Relaxed structures from a DFT study of interstitial O near the interface of amorphous SiO2 on amorphous InGaZnO4

They can include metastable forms and reference structures, such as a clean host or a free molecule. Learned potentials proposed many of the starting structures, and made any amorphous part.

A periodic cell (Ga20In20O151Si35Zn20, charge -1, net moment 1 μB), relaxed in r2SCAN:
246
Lattice="11 0 0 0 11 0 0 0 26.3236" pbc="T T T"
O 7.471 9.733 0.043
Si 9.101 10.045 0.17
O 6.04 1.733 0.291
O 6.947 4.323 0.276
O 4.524 4 0.354
O 4.465 9.961 0.354
O 2.375 2.442 0.607
O 1.475 7.377 0.557
Zn 0.38 5.722 0.676
O 8.793 0.513 0.843
Zn 9.373 2.323 0.792
O 1.786 10.312 0.775
Ga 6.846 0.297 0.921
In 5.491 5.794 0.963
O 9.476 6.032 1.026
O 6.595 7.498 1.234
O 9.902 9.073 1.178
O 0.199 2.248 1.4
Zn 3.054 3.942 1.862
Ga 0.895 8.78 1.888
In 8.581 7.554 2.021
In 1.813 1.036 2.154
O 1.165 4.788 2.256
Zn 4.62 9.442 2.393
O 9.146 3.214 2.471
O 6.204 10.866 2.554
O 4.359 5.42 2.692
O 2.568 8.476 2.85
Ga 10.902 3.553 2.969
O 6.096 2.941 3.149
O 10.857 7.544 3.084
O 3.488 10.934 3.109
O 0.689 10.375 3.188
O 3.197 2.555 3.266
Zn 3.654 7.043 3.65
Zn 7.882 2.47 3.669
In 4.959 1.297 3.754
Ga 5.634 4.593 3.802
O 8.148 8.641 3.78
O 0.747 2.202 3.942
O 7.131 5.696 3.892
Zn 0.805 6.011 3.909
O 5.148 8.267 4.05
Ga 2.289 9.913 4.139
Zn 7.266 10.33 4.152
O 8.552 0.798 4.453
O 10.445 4.615 4.551
In 10.698 0.597 4.79
Zn 6.809 7.43 4.843
O 2.457 6.184 4.911
In 9.967 8.259 4.85
Ga 2.455 2.285 4.99
O 5.744 10.935 5.33
O 2.014 0.494 5.396
In 8.491 5.005 5.387
O 4.907 4.794 5.479
O 7.363 3.206 5.634
O 4.346 2.166 5.677
O 2.765 8.985 5.666
O 10.822 9.816 5.849
O 8.637 7.015 5.934
Zn 4.859 9.123 5.87
O 0.23 7.03 6.105
Ga 3.228 5.029 6.243
O 1.967 3.597 6.266
Zn 10.973 3.71 6.328
O 10.244 1.891 6.414
In 8.101 1.383 6.548
Ga 1.938 7.548 6.483
Ga 5.655 3.547 6.718
O 6.208 7.895 6.84
Ga 4.701 0.805 6.942
O 8.265 10.389 7.136
O 9.512 4.791 7.315
In 2.096 10.502 7.286
O 3.062 6.42 7.427
Ga 10.045 6.656 7.518
O 6.147 1.75 7.637
O 4.344 10.088 7.561
O 6.655 4.917 7.684
Ga 7.552 8.803 7.742
Zn 10.12 9.845 7.68
O 4.095 3.968 7.874
O 3.051 1.258 7.963
O 1.63 8.633 8.167
Ga 2.546 2.954 8.341
Zn 5.688 6.596 8.328
O 9.248 8.157 8.321
Zn 10.475 1.715 8.441
O 0.41 0.033 8.497
O 8.569 2.235 8.495
Ga 8.01 4.024 8.607
O 0.698 3.26 8.728
O 0.395 6.181 8.79
In 2.334 6.957 9.38
O 6.874 9.171 9.432
Ga 6.639 1.437 9.5
O 4.405 7.625 9.484
Ga 10.851 4.661 9.629
In 4.763 9.629 9.664
Zn 4.855 4.113 9.796
O 6.629 3.29 9.918
O 9.004 4.85 9.951
Zn 0.98 9.635 9.985
O 5.072 0.619 10.068
O 3.174 2.989 10.189
O 6.343 6.134 10.417
O 3.533 5.543 10.562
O 2.826 10.1 10.746
O 7.756 0.717 10.809
In 8.387 9.612 10.765
O 10.343 10.302 10.824
In 3.225 1.104 11.018
O 1.418 7.968 11.072
Ga 7.98 5.844 11.197
O 0.59 4.949 11.307
Ga 4.822 6.729 11.299
O 9.851 2.499 11.387
Zn 2.412 4.222 11.475
O 9.025 7.291 11.619
In 7.811 2.689 11.749
Ga 10.635 0.867 11.79
O 1.33 1.571 11.977
O 4.771 8.472 12.052
In 0.168 6.882 12.323
O 5.79 2.506 12.374
Zn 10.641 3.813 12.596
O 7.659 4.649 12.567
In 2.715 8.915 12.7
O 7.565 9.455 12.678
O 3.662 1.122 13.109
O 4.61 5.709 13.064
O 9.963 0.037 13.367
O 2.497 4.152 13.423
O 2.214 6.849 13.373
Zn 7.951 0.211 13.484
Zn 8.528 7.929 13.473
Ga 5.776 9.208 13.495
Si 5.179 1.538 13.56
O 10.255 5.479 13.62
O 5.991 0.124 13.672
O 10.417 8.369 13.675
O 1.39 10.123 13.772
O 8.262 2.081 13.931
In 6.018 4.222 13.88
Si 3.151 5.61 13.865
In 1.944 2.039 13.991
O 10.893 2.675 14.144
Si 10.846 9.864 14.126
O 6.729 7.825 14.406
O 4.104 9.234 14.505
O 5.184 2.538 14.805
Si 9.477 2.523 14.933
Si 9.766 5.427 15.16
O 8.688 6.631 15.424
O 9.076 4.002 15.487
O 6.354 5.356 15.504
O 3.429 5.643 15.463
Si 7.043 6.767 15.617
O 10.331 10.007 15.675
O 2.128 2.05 15.977
O 0.056 5.621 16.103
Si 4.065 9.717 16.067
O 9.697 1.525 16.184
O 5.377 10.632 16.289
O 2.751 10.544 16.504
O 7.89 10.731 16.575
Si 9.492 10.988 16.644
O 4.416 3.759 17.044
Si 3.614 5.137 16.992
O 6.672 7.437 17.043
Si 2.489 1.032 17.141
O 4.225 8.482 17.088
Si 6.498 0.201 17.28
O 6.338 1.808 17.409
O 2.12 4.977 17.628
Si 0.585 5.476 17.608
Si 4.984 2.555 17.927
O 4.478 6.131 17.946
Si 5.273 7.528 17.863
O 3.809 1.445 18.01
O 1.292 0.979 18.23
O 9.984 10.743 18.156
O 0.495 6.961 18.264
O 10.63 4.478 18.461
O 6.368 10.586 18.779
Si 10.942 0.703 19.04
O 10.062 2.039 19.312
O 5.711 8.107 19.324
O 5.367 3.143 19.395
O 2.513 8.052 19.614
Si 1.057 7.346 19.714
Si 10.376 3.55 19.76
Si 5.763 9.631 19.924
O 4.212 9.937 20.315
O 0.297 0.005 20.445
O 3.151 4.123 20.415
O 0.06 8.371 20.475
Si 4.728 3.902 20.649
O 1.216 5.997 20.578
O 0.709 3.451 20.665
O 9.186 4.159 20.698
O 5.339 5.391 20.878
Si 3.244 8.774 20.874
Si 1.767 4.574 21.086
Si 0.522 9.682 21.325
O 6.569 9.82 21.305
O 4.017 7.63 21.736
O 2.078 9.479 21.749
O 4.96 3.033 21.99
Si 5.018 6.412 22.093
Si 8.825 3.986 22.269
O 7.557 3.008 22.418
O 6.458 7.016 22.487
O 1.907 4.709 22.679
O 10.682 9.814 22.674
Si 6.591 10.383 22.848
O 5.998 0.891 22.965
Si 6.118 2.494 22.98
O 10.135 3.422 23.033
O 8.498 5.41 23.033
O 8.182 10.585 23.144
O 8.845 8.038 23.234
O 4.356 5.54 23.317
Si 7.77 6.841 23.383
Si 9.354 9.562 23.514
Si 2.955 4.909 23.883
O 5.884 9.392 23.882
O 5.908 3.144 24.446
O 3.046 3.418 24.549
Si 10.548 3.368 24.603
O 0.733 2.28 24.807
O 2.351 6.069 24.855
O 7.36 6.726 24.95
O 2.891 0.665 25.119
O 2.687 8.882 25.079
O 9.781 9.877 25.05
Si 2.283 2.19 25.326
O 10.815 4.846 25.254
O 9.131 2.999 25.36
In 8.627 5.146 25.726
In 5.891 8.483 25.715
Si 2.674 7.387 25.757
Si 2.98 10.243 25.974
Si 5.83 3.217 26.07
O 4.235 7.159 26.227

A periodic cell (Ga20In20O151Si35Zn20, charge +1, net moment 1 μB), relaxed in r2SCAN:
246
Lattice="11 0 0 0 11 0 0 0 26.3236" pbc="T T T"
O 4.837 10.351 0.002
Zn 0.464 6.051 0.053
Si 9.369 10.063 0.119
O 7.68 9.979 0.196
O 6.809 1.89 0.385
O 1.566 7.619 0.447
O 9.844 0.529 0.465
O 4.746 3.73 0.509
Zn 8.906 2.125 0.603
Ga 6.335 0.167 0.738
O 2.203 2.528 0.715
O 2.208 10.513 0.783
In 5.479 5.812 0.89
O 9.678 6.032 0.85
O 6.766 7.429 1.115
O 10.039 9.006 1.19
O 1.602 4.972 1.461
Zn 3.4 3.675 1.911
In 8.736 7.486 1.928
Ga 0.886 8.664 1.962
In 1.848 1.009 2.177
O 8.88 3.229 2.201
O 6.062 10.79 2.494
O 0.991 4.671 2.61
O 4.401 5.392 2.65
Zn 4.625 9.372 2.733
O 2.642 8.42 2.853
Ga 10.428 3.543 3.034
O 10.873 7.418 3.143
O 0.722 10.243 3.132
O 5.91 2.835 3.156
O 0.35 2.006 3.285
O 3.504 10.895 3.323
O 3.086 2.486 3.426
Zn 7.75 2.423 3.528
Zn 3.634 6.943 3.695
O 8.145 8.518 3.671
Ga 5.598 4.525 3.822
Zn 7.384 10.261 3.881
In 5.008 1.165 4.031
O 7.062 5.62 3.976
O 5.11 8.178 4.238
Ga 2.234 9.838 4.157
O 8.546 0.792 4.262
Zn 0.63 5.971 4.301
O 10.264 4.51 4.609
In 10.638 0.602 4.692
In 9.894 8.236 4.842
Zn 6.817 7.408 4.881
O 2.431 6.147 4.96
Ga 2.562 2.23 5.193
O 6.122 10.838 5.283
O 1.749 0.58 5.382
O 7.25 3.091 5.549
O 4.766 4.582 5.46
In 8.285 4.939 5.568
O 2.679 9.026 5.714
O 10.662 9.829 5.808
O 4.268 1.906 5.926
O 8.601 6.979 5.924
Zn 4.989 9.278 5.987
O 0.213 6.997 6.096
O 10.1 1.837 6.344
O 1.859 3.587 6.261
Ga 3.169 4.994 6.309
In 7.924 1.219 6.397
Zn 10.863 3.619 6.465
Ga 1.928 7.552 6.547
Ga 5.597 3.455 6.739
O 6.202 7.914 6.945
In 1.978 10.492 7.255
O 9.462 4.772 7.351
O 8.201 10.432 7.389
O 3.046 6.402 7.468
Ga 10.012 6.629 7.533
O 6.13 1.791 7.633
O 6.641 4.876 7.59
O 4.229 10.125 7.602
Ga 4.496 0.938 7.697
Zn 10.057 9.803 7.687
O 4.005 3.905 7.911
Ga 7.516 8.8 7.895
O 2.729 1.276 8.164
O 1.554 8.613 8.166
O 9.223 8.111 8.328
Zn 10.337 1.631 8.411
Zn 5.647 6.594 8.371
O 8.476 2.205 8.471
Ga 2.392 3.034 8.47
O 0.323 10.991 8.498
O 0.542 3.255 8.721
Ga 7.938 4.007 8.657
O 0.379 6.142 8.77
Ga 6.782 1.464 9.448
In 2.28 6.968 9.424
O 4.344 7.625 9.506
O 6.843 9.115 9.595
O 4.996 0.715 9.708
Ga 10.765 4.676 9.667
In 4.755 9.603 9.781
O 6.597 3.301 9.931
Zn 4.815 4.102 9.883
O 8.933 4.902 9.949
Zn 0.92 9.667 10.028
O 3.105 3.029 10.254
O 6.27 6.093 10.404
O 3.473 5.55 10.588
O 2.83 10.119 10.757
O 7.648 0.693 10.865
In 8.348 9.628 10.937
O 10.294 10.347 10.869
In 3.129 1.125 11.014
O 1.371 8.006 11.09
Ga 7.911 5.85 11.232
O 0.525 4.976 11.323
Ga 4.774 6.729 11.324
O 9.752 2.518 11.415
Zn 2.348 4.269 11.547
O 8.941 7.311 11.667
Ga 10.563 0.904 11.857
In 7.726 2.638 11.855
O 1.26 1.616 11.978
O 4.768 8.509 12.031
O 5.686 2.506 12.347
In 0.131 6.916 12.36
Zn 10.55 3.844 12.61
O 7.588 4.64 12.585
In 2.697 8.935 12.747
O 7.581 9.486 12.866
O 3.588 1.109 13.082
O 4.57 5.728 13.071
O 9.912 0.065 13.432
O 2.187 6.871 13.389
Si 5.098 1.538 13.546
O 2.454 4.176 13.47
Ga 5.757 9.198 13.532
O 10.217 5.508 13.637
Zn 8.507 7.893 13.569
O 5.924 0.139 13.66
O 10.403 8.4 13.7
O 1.362 10.174 13.748
Zn 7.901 0.199 13.82
In 5.948 4.228 13.913
Si 3.12 5.632 13.899
In 1.89 2.047 14.011
O 8.207 2.112 14.029
O 10.846 2.7 14.138
Si 10.833 9.895 14.153
O 6.622 7.733 14.386
O 4.077 9.211 14.504
O 5.095 2.538 14.789
Si 9.463 2.567 14.986
Si 9.758 5.473 15.19
O 8.649 6.665 15.405
O 9.093 4.046 15.547
O 3.444 5.653 15.482
O 6.365 5.292 15.556
Si 6.994 6.732 15.624
O 10.384 10.037 15.721
O 2.088 2.035 15.989
O 0.047 5.723 16.114
Si 4.053 9.693 16.073
O 9.732 1.565 16.22
O 5.388 10.585 16.264
O 7.903 10.784 16.421
O 2.744 10.53 16.478
Si 9.51 0.023 16.654
Si 3.604 5.122 17.013
O 6.648 7.426 17.038
Si 2.468 1.004 17.138
O 4.399 3.74 17.071
O 4.21 8.462 17.093
Si 6.52 0.186 17.224
O 6.317 1.783 17.385
O 2.099 4.966 17.614
Si 0.594 5.55 17.614
Si 4.967 2.521 17.936
Si 5.258 7.51 17.872
O 3.793 1.409 18
O 4.463 6.115 17.97
O 1.274 0.902 18.223
O 9.901 10.788 18.194
O 0.596 7.04 18.26
O 10.602 4.594 18.471
O 6.502 10.523 18.702
Si 10.917 0.727 19.051
O 10.107 2.111 19.267
O 5.735 8.082 19.321
O 5.359 3.075 19.419
O 2.627 8.169 19.578
Si 10.348 3.624 19.736
Si 1.188 7.432 19.696
Si 5.902 9.608 19.885
O 4.389 10 20.336
O 3.104 3.995 20.391
O 0.252 0.07 20.481
O 0.192 8.435 20.483
O 9.092 4.149 20.644
O 1.399 6.084 20.552
O 0.631 3.596 20.709
Si 4.681 3.837 20.653
Si 3.356 8.873 20.85
O 5.233 5.351 20.866
Si 1.796 4.621 21.073
O 6.784 9.757 21.226
Si 0.626 9.757 21.328
O 4.06 7.689 21.731
O 2.204 9.633 21.692
O 4.906 2.998 22.023
Si 5.033 6.437 22.043
Si 8.79 3.949 22.215
O 6.519 6.977 22.331
O 7.493 3.033 22.439
O 1.991 4.77 22.672
O 10.863 9.816 22.734
O 6.082 0.805 22.816
O 8.946 8.024 22.839
Si 6.784 10.347 22.752
Si 6.09 2.402 22.938
O 10.086 3.315 22.945
O 8.528 5.383 23.001
O 8.358 10.593 23.11
Si 7.866 6.882 23.169
O 4.427 5.639 23.356
Si 9.466 9.465 23.415
O 6.121 9.344 23.812
Si 2.974 5.119 23.887
O 5.825 2.847 24.481
Si 10.587 3.437 24.479
O 0.801 2.417 24.775
O 3.013 3.775 24.807
O 2.395 6.399 24.75
O 7.566 6.92 24.776
O 10.87 5.007 24.869
O 2.928 9.157 25.037
O 9.727 9.397 25.007
O 3.068 0.997 25.084
Si 2.3 2.423 25.408
O 9.238 3.181 25.373
In 8.719 5.274 25.53
In 6.263 8.477 25.63
Si 2.829 7.666 25.693
Si 3.237 10.552 25.863
Si 6.046 3.188 26.034
O 4.357 7.335 26.22
O 6.935 4.549 26.257

A periodic cell (Ga20In20O151Si35Zn20, charge +1, net moment 1 μB), relaxed in r2SCAN:
246
Lattice="11 0 0 0 11 0 0 0 26.3236" pbc="T T T"
Si 9.39 10.096 0.106
O 7.702 9.993 0.194
O 9.867 0.569 0.404
O 6.854 1.911 0.402
O 1.574 7.675 0.427
O 4.777 3.727 0.506
Zn 8.968 2.181 0.614
Ga 6.367 0.188 0.745
O 2.287 2.546 0.746
O 9.625 6.229 0.695
O 2.268 10.552 0.777
In 5.465 5.83 0.873
O 0.757 4.578 1.055
O 6.707 7.482 1.117
O 10.05 9.071 1.211
In 8.691 7.569 1.886
Zn 3.515 3.578 1.959
Ga 0.877 8.652 1.979
In 1.869 0.997 2.188
O 8.932 3.217 2.251
O 0.868 4.642 2.389
O 6.07 10.783 2.493
O 4.38 5.363 2.631
Zn 4.648 9.35 2.748
O 2.643 8.397 2.854
Ga 10.489 3.483 3.1
O 10.853 7.408 3.124
O 0.741 10.22 3.142
O 5.894 2.82 3.161
O 0.386 1.941 3.34
O 3.522 10.868 3.345
Zn 7.751 2.421 3.527
O 3.087 2.456 3.467
Zn 3.619 6.919 3.7
O 8.132 8.514 3.674
Ga 5.593 4.518 3.825
Zn 7.386 10.259 3.893
O 7.056 5.603 3.974
In 5.018 1.141 4.058
Zn 0.619 5.964 4.246
O 5.104 8.142 4.245
Ga 2.247 9.81 4.168
O 8.544 0.786 4.279
O 10.299 4.49 4.646
In 10.639 0.558 4.718
In 9.883 8.205 4.834
O 2.408 6.076 4.924
Zn 6.813 7.387 4.888
Ga 2.56 2.184 5.229
O 6.117 10.804 5.296
O 1.759 0.533 5.414
O 4.763 4.564 5.462
O 7.249 3.078 5.552
In 8.296 4.916 5.558
O 2.686 8.983 5.721
O 10.65 9.79 5.815
O 4.273 1.883 5.948
O 8.589 6.955 5.916
Zn 4.979 9.248 5.998
O 0.2 6.975 6.091
O 1.865 3.546 6.298
Ga 3.157 4.971 6.298
In 7.935 1.214 6.412
O 10.108 1.814 6.36
Zn 10.865 3.603 6.492
Ga 1.901 7.532 6.556
Ga 5.596 3.446 6.751
O 6.204 7.902 6.957
In 1.996 10.464 7.28
O 9.45 4.757 7.36
O 8.204 10.428 7.411
O 3.024 6.377 7.453
Ga 10.007 6.61 7.535
O 6.137 1.779 7.642
O 6.639 4.864 7.598
O 4.229 10.108 7.615
Ga 4.504 0.922 7.717
Zn 10.06 9.781 7.696
O 4.011 3.892 7.919
Ga 7.513 8.795 7.904
O 2.734 1.258 8.188
O 1.544 8.589 8.172
O 9.217 8.091 8.326
Zn 10.34 1.609 8.428
Zn 5.661 6.578 8.382
O 8.482 2.196 8.483
Ga 2.391 3.022 8.465
O 0.327 10.968 8.507
O 0.538 3.239 8.73
Ga 7.941 4 8.662
O 0.377 6.125 8.77
In 2.281 6.948 9.423
Ga 6.789 1.455 9.456
O 4.342 7.61 9.501
O 6.845 9.104 9.608
O 5.003 0.701 9.717
Ga 10.764 4.663 9.675
In 4.758 9.587 9.797
O 6.599 3.292 9.937
Zn 4.814 4.085 9.884
O 8.934 4.894 9.958
Zn 0.914 9.653 10.04
O 3.101 3.021 10.256
O 6.275 6.09 10.409
O 3.475 5.538 10.592
O 2.828 10.108 10.762
O 7.65 0.687 10.877
O 10.292 10.341 10.88
In 3.122 1.116 11.01
In 8.347 9.623 10.951
O 1.373 7.994 11.09
Ga 7.913 5.845 11.239
O 0.528 4.971 11.328
Ga 4.774 6.717 11.326
O 9.751 2.514 11.42
Zn 2.348 4.258 11.551
O 8.941 7.31 11.673
Ga 10.559 0.9 11.866
In 7.726 2.635 11.862
O 1.257 1.61 11.982
O 4.771 8.503 12.027
O 5.684 2.51 12.352
In 0.131 6.912 12.363
Zn 10.55 3.841 12.612
O 7.589 4.637 12.593
In 2.696 8.929 12.748
O 7.584 9.482 12.881
O 3.586 1.107 13.079
O 4.57 5.724 13.073
O 9.911 0.062 13.442
O 2.188 6.868 13.392
Si 5.094 1.536 13.545
O 2.455 4.172 13.474
Ga 5.758 9.194 13.531
O 10.215 5.506 13.637
Zn 8.508 7.887 13.577
O 5.923 0.137 13.652
O 10.404 8.396 13.706
O 1.362 10.17 13.749
Zn 7.898 0.196 13.843
In 5.947 4.223 13.919
Si 3.12 5.628 13.901
In 1.89 2.043 14.014
O 8.207 2.113 14.036
O 10.847 2.7 14.139
Si 10.834 9.892 14.158
O 6.614 7.725 14.389
O 4.076 9.211 14.499
O 5.088 2.532 14.791
Si 9.464 2.569 14.989
Si 9.759 5.474 15.191
O 8.647 6.664 15.404
O 3.448 5.65 15.483
O 9.097 4.048 15.552
O 6.366 5.285 15.562
Si 6.991 6.728 15.627
O 10.389 10.036 15.727
O 2.08 2.033 15.994
O 0.049 5.731 16.111
Si 4.054 9.696 16.067
O 9.738 1.568 16.223
O 5.386 10.593 16.252
O 7.903 10.794 16.398
O 2.744 10.529 16.476
Si 9.511 0.027 16.651
Si 3.605 5.124 17.016
O 6.652 7.421 17.041
Si 2.465 1 17.142
O 4.4 3.743 17.082
O 4.218 8.466 17.085
Si 6.521 0.192 17.209
O 6.316 1.787 17.381
O 2.099 4.968 17.613
Si 0.596 5.559 17.611
Si 4.966 2.519 17.941
Si 5.26 7.514 17.872
O 3.791 1.407 18
O 4.459 6.123 17.971
O 1.271 0.889 18.228
O 9.885 10.798 18.194
O 0.603 7.049 18.254
O 10.6 4.607 18.467
O 6.513 10.522 18.682
Si 10.909 0.731 19.051
O 10.115 2.124 19.265
O 5.734 8.092 19.319
O 5.361 3.063 19.428
O 2.628 8.21 19.554
Si 10.345 3.639 19.733
Si 1.206 7.443 19.685
Si 5.911 9.621 19.874
O 4.401 10.025 20.326
O 3.092 3.943 20.389
O 0.225 0.068 20.482
O 1.458 6.092 20.527
O 0.203 8.426 20.489
O 9.085 4.163 20.635
O 0.617 3.627 20.718
Si 4.671 3.827 20.656
O 5.184 5.357 20.846
Si 3.356 8.906 20.832
Si 1.808 4.624 21.067
O 6.801 9.785 21.207
Si 0.622 9.759 21.325
O 4.047 7.714 21.71
O 2.204 9.665 21.675
O 4.914 3.016 22.04
Si 5.019 6.461 22.011
Si 8.788 3.956 22.206
O 6.518 6.997 22.244
O 7.504 3.022 22.419
O 2.014 4.785 22.664
O 10.864 9.804 22.734
Si 6.789 10.357 22.74
O 6.084 0.813 22.822
O 8.938 8.022 22.843
Si 6.103 2.41 22.942
O 10.084 3.325 22.942
O 8.487 5.389 22.988
Si 7.827 6.898 23.136
O 8.361 10.592 23.119
O 4.438 5.688 23.351
Si 9.467 9.459 23.417
O 6.114 9.339 23.774
Si 2.982 5.172 23.881
O 5.871 2.865 24.487
Si 10.598 3.503 24.47
O 2.381 6.474 24.703
O 7.475 6.928 24.731
O 0.827 2.515 24.815
O 3.036 3.851 24.832
O 10.831 5.1 24.763
O 2.953 9.213 25.016
O 9.738 9.385 25.009
O 3.082 1.058 25.069
Si 2.333 2.489 25.432
O 9.26 3.239 25.378
In 8.69 5.313 25.463
In 6.237 8.514 25.612
Si 2.832 7.723 25.667
Si 3.272 10.611 25.841
Si 6.089 3.199 26.043
Zn 0.408 6.234 26.213
O 4.346 7.357 26.2
O 6.955 4.572 26.284
O 4.878 10.404 26.276

A periodic cell (Ga20In20O151Si35Zn20), relaxed in r2SCAN:
246
Lattice="11 0 0 0 11 0 0 0 26.3236" pbc="T T T"
Si 9.361 10.094 0.02
O 4.785 10.34 0.072
O 9.845 0.578 0.187
O 7.671 10.013 0.167
O 6.749 1.915 0.356
Zn 0.576 5.87 0.378
Zn 8.853 2.115 0.465
O 4.689 3.797 0.549
O 1.654 7.552 0.491
Ga 6.316 0.188 0.722
O 2.193 2.498 0.681
O 2.139 10.449 0.79
O 9.692 6.086 0.897
In 5.512 5.84 0.955
O 6.815 7.461 1.128
O 10.086 9.133 1.133
Ga 1.023 8.864 1.828
Zn 3.106 3.908 1.883
In 8.82 7.604 1.898
O 9.154 3.202 1.992
O 1.237 4.802 1.971
In 1.965 1.065 2.203
O 6.115 10.833 2.49
Ga 10.81 3.676 2.553
O 4.371 5.478 2.671
Zn 4.653 9.478 2.712
O 2.784 8.546 2.826
O 0.058 7.604 3.017
O 0.799 10.371 3.099
O 6.142 2.926 3.17
O 0.537 2.167 3.33
O 3.567 0.024 3.359
O 3.243 2.622 3.418
Zn 8.063 2.702 3.504
Zn 1.038 6.028 3.606
O 8.256 8.586 3.657
Ga 5.551 4.54 3.82
O 10.302 4.995 3.833
Zn 3.762 7.08 3.753
Zn 7.507 10.357 3.833
In 5.141 1.295 4.01
O 6.975 5.674 4.059
O 8.604 0.929 4.201
Ga 2.276 9.924 4.156
O 5.193 8.322 4.264
In 10.665 0.7 4.648
O 9.725 4.029 4.797
Zn 6.896 7.509 4.822
In 10.034 8.125 4.794
O 2.453 6.215 4.875
Ga 2.574 2.271 5.124
O 6.238 10.933 5.268
O 1.761 0.621 5.375
O 4.714 4.575 5.465
O 7.14 3.105 5.682
O 2.634 9.05 5.697
O 10.626 9.854 5.711
In 8.043 5.025 5.781
O 4.261 1.908 5.928
O 8.603 7.039 5.931
Zn 5.1 9.372 5.993
O 0.21 6.978 6.143
O 1.811 3.602 6.212
Ga 3.095 5.011 6.236
In 7.893 1.231 6.365
O 10.082 1.779 6.409
Zn 10.788 3.605 6.516
Ga 1.901 7.562 6.511
Ga 5.522 3.424 6.752
O 6.213 7.946 6.968
In 1.952 10.501 7.232
O 2.999 6.387 7.426
O 8.171 10.483 7.447
O 9.416 4.821 7.46
O 6.597 4.906 7.639
Ga 10.02 6.67 7.557
Zn 10.033 9.838 7.57
O 4.234 10.131 7.58
Ga 4.463 0.943 7.706
O 6.091 1.77 7.689
O 3.969 3.89 7.927
Ga 7.53 8.82 7.907
O 2.701 1.262 8.188
O 1.58 8.621 8.171
Zn 10.291 1.598 8.437
Zn 5.651 6.619 8.375
O 9.237 8.159 8.357
O 8.448 2.218 8.521
Ga 2.359 3.029 8.464
O 0.298 10.966 8.492
O 0.511 3.258 8.703
Ga 7.908 4.01 8.709
O 0.355 6.167 8.83
In 2.273 6.955 9.4
Ga 6.764 1.448 9.46
O 4.331 7.609 9.498
O 6.822 9.1 9.607
Ga 10.729 4.674 9.662
O 4.966 0.693 9.752
In 4.733 9.59 9.764
Zn 4.772 4.082 9.865
O 6.555 3.296 9.959
O 8.909 4.848 10.041
Zn 0.895 9.627 9.982
O 3.064 3.014 10.26
O 6.273 6.11 10.434
O 3.462 5.539 10.59
O 2.808 10.095 10.758
O 7.628 0.684 10.89
In 8.345 9.613 10.911
O 10.291 10.316 10.88
In 3.113 1.103 11.003
O 1.362 7.984 11.09
O 0.509 4.946 11.326
Ga 7.894 5.845 11.275
Ga 4.761 6.713 11.327
O 9.741 2.482 11.437
Zn 2.331 4.262 11.548
O 8.943 7.298 11.68
In 7.715 2.65 11.847
Ga 10.556 0.871 11.859
O 1.248 1.588 11.987
O 4.745 8.487 12.037
In 0.114 6.891 12.345
O 5.683 2.496 12.375
Zn 10.549 3.813 12.611
O 7.564 4.632 12.626
In 2.673 8.918 12.725
O 7.561 9.464 12.841
O 3.579 1.089 13.079
O 4.553 5.712 13.082
O 9.906 0.038 13.44
O 2.167 6.855 13.393
O 2.441 4.16 13.477
Ga 5.742 9.178 13.524
Si 5.084 1.515 13.555
O 10.202 5.481 13.633
Zn 8.502 7.894 13.57
O 5.911 0.116 13.666
Zn 7.89 0.193 13.739
O 10.398 8.372 13.711
O 1.355 10.15 13.764
In 5.919 4.204 13.927
Si 3.1 5.62 13.902
In 1.882 2.026 14.005
O 8.197 2.09 14.031
O 10.838 2.678 14.152
Si 10.825 9.868 14.16
O 6.625 7.726 14.394
O 4.068 9.191 14.507
O 5.068 2.508 14.806
Si 9.45 2.538 14.989
Si 9.746 5.443 15.184
O 8.641 6.636 15.415
O 3.422 5.648 15.488
O 9.082 4.019 15.553
O 6.342 5.283 15.563
Si 6.988 6.716 15.627
O 10.371 10.008 15.727
O 2.081 2.018 15.985
O 0.044 5.691 16.101
Si 4.048 9.675 16.071
O 9.715 1.535 16.226
O 5.377 10.572 16.271
O 2.738 10.512 16.482
O 7.893 10.748 16.461
Si 9.498 10.993 16.66
Si 3.595 5.118 17.015
O 6.647 7.411 17.043
Si 2.465 0.989 17.133
O 4.386 3.734 17.064
O 4.206 8.449 17.098
Si 6.507 0.174 17.232
O 6.312 1.775 17.373
O 2.093 4.96 17.626
Si 0.579 5.52 17.604
Si 4.962 2.514 17.921
Si 5.257 7.499 17.876
O 3.79 1.401 17.994
O 4.46 6.105 17.974
O 1.274 0.892 18.222
O 9.912 10.75 18.194
O 0.554 7.006 18.258
O 10.59 4.549 18.446
O 6.465 10.536 18.721
Si 10.919 0.7 19.045
O 10.091 2.072 19.259
O 5.733 8.079 19.323
O 5.357 3.07 19.4
O 2.594 8.12 19.571
Si 10.354 3.584 19.72
Si 1.148 7.396 19.694
Si 5.864 9.609 19.893
O 4.336 9.97 20.313
O 3.136 4.032 20.421
O 0.266 0.048 20.475
O 0.161 8.415 20.471
O 0.669 3.539 20.649
Si 4.716 3.844 20.645
O 9.112 4.117 20.635
O 1.343 6.05 20.557
O 5.298 5.349 20.836
Si 3.329 8.825 20.839
Si 1.786 4.596 21.075
O 6.714 9.782 21.248
Si 0.612 9.728 21.321
O 4.048 7.647 21.709
O 2.183 9.576 21.695
O 4.965 3 22.003
Si 5.03 6.403 22.033
Si 8.831 3.954 22.218
O 6.485 6.975 22.388
O 7.552 3.014 22.478
O 1.94 4.739 22.676
O 10.844 9.8 22.721
O 8.906 8.023 22.756
Si 6.763 10.367 22.777
O 6.085 0.833 22.89
O 10.18 3.406 22.92
Si 6.122 2.436 22.974
O 8.546 5.396 22.953
O 8.352 10.595 23.073
Si 7.87 6.865 23.165
O 4.402 5.559 23.296
Si 9.434 9.439 23.367
O 6.115 9.367 23.846
Si 2.961 5.056 23.875
O 5.808 2.938 24.488
Si 10.599 3.452 24.488
O 0.767 2.367 24.76
O 3.009 3.686 24.755
O 2.442 6.335 24.753
O 7.62 6.909 24.778
O 10.947 4.951 25.05
O 2.925 9.099 25.043
O 9.653 9.306 24.955
O 3.015 0.918 25.084
O 9.161 3.208 25.239
Si 2.268 2.362 25.385
In 8.756 5.283 25.61
In 6.299 8.454 25.638
Si 2.863 7.597 25.694
Si 3.202 10.488 25.876
Si 5.986 3.246 26.065
O 4.415 7.306 26.18
O 6.933 4.568 26.308
